Relaxed point defects in Co2CsRbO4 (I-4)

Each is one defect in a periodic cell, named by the atoms that it adds and removes. Nearby atoms may have rearranged, and its site needn't be the most stable one. Unless it was free, the lattice is the bulk crystal's, which may come from another functional.

One O vacancy (Co16Cs8O31Rb8), relaxed in r2SCAN+U:
63
Lattice="5.8588 -5.8587 -8.0049 0 0 -16.0098 0.0002 11.7175 16.0098" pbc="T T T"
Cs 5.849 -5.677 -20.053
Rb 5.78 -2.863 -17.79
O 5.33 -1.49 -15.123
Co 5.805 -2.958 -14.131
Rb 3.089 -0.065 -13.852
O 4.223 -3.406 -13.257
Cs 5.793 -5.702 -12.038
O 3.511 -1.433 -11.078
O 2.368 1.626 -10.82
Rb 5.703 2.915 -10.317
Co 2.986 0.03 -10.113
Rb 5.73 -2.868 -9.785
O 4.574 0.543 -9.271
O 1.474 -0.507 -9.165
Co 0.096 -0.077 -8.046
Co 5.816 0.067 -8.014
Cs 2.956 2.761 -7.96
O 5.129 -1.423 -7.123
O 0.484 1.302 -6.894
O 5.365 4.361 -6.936
Rb 2.996 5.775 -6.212
Co 5.682 -2.672 -5.904
Co 5.805 2.891 -5.918
Rb 2.959 -0.069 -5.78
O 4.14 -3.46 -5.191
O 1.498 3.347 -5.2
O 4.312 2.358 -4.974
Co 2.841 2.963 -4.011
Cs 0.221 5.744 -4.002
Co 2.894 8.747 -3.957
O 3.314 4.415 -3.001
O 3.386 -1.444 -2.938
O 2.346 1.568 -2.876
O 2.411 7.466 -2.755
Rb 5.802 3.067 -2.238
Co 3.036 0.087 -2.035
Co 2.949 5.878 -1.905
O 4.724 0.575 -1.32
O 4.534 6.335 -1.115
O 1.506 5.356 -0.904
O 1.893 -0.05 -0.537
Co 0.148 11.409 -0.188
Cs 2.969 2.802 -0.008
Cs 2.724 8.827 0.001
O 5.431 4.328 0.982
O 0.462 7.162 1.241
Rb 3.01 5.805 1.814
Co 5.829 2.904 2.102
O 1.494 2.846 2.686
O 1.424 9.318 3.052
O 4.417 2.404 3.155
Co 2.82 2.941 3.971
Co 2.932 8.772 3.985
Cs 0.216 5.849 4.059
O 3.168 4.571 4.719
O 2.544 7.494 5.215
Co 2.993 5.876 6.074
O 4.516 6.295 6.983
O 1.577 5.312 7.083
Co 0.027 5.913 7.975
Cs 2.704 8.803 8.027
O 0.421 7.165 9.243
O 1.395 9.367 11.11
